Relaxed structures: V5RhSi2

In V5RhSi2, every Rh atom was replaced by Co, Cu or Ir. Each began in the structure of V5RhSi2, and the atoms and the lattice relaxed within its symmetry.

V5RhSi2 (P-4m2), relaxed in PBEsol (VASP):
{"group": "P-4m2", "cell": {"a": 4.616, "c": 4.719}, "sites": [["Rh", "1d", 0, 0, 0.5], ["Si", "2g", 0, 0.5, 0.7576], ["V", "1a", 0, 0, 0], ["V", "4k", 0.2518, 0.5, 0.2466]]}
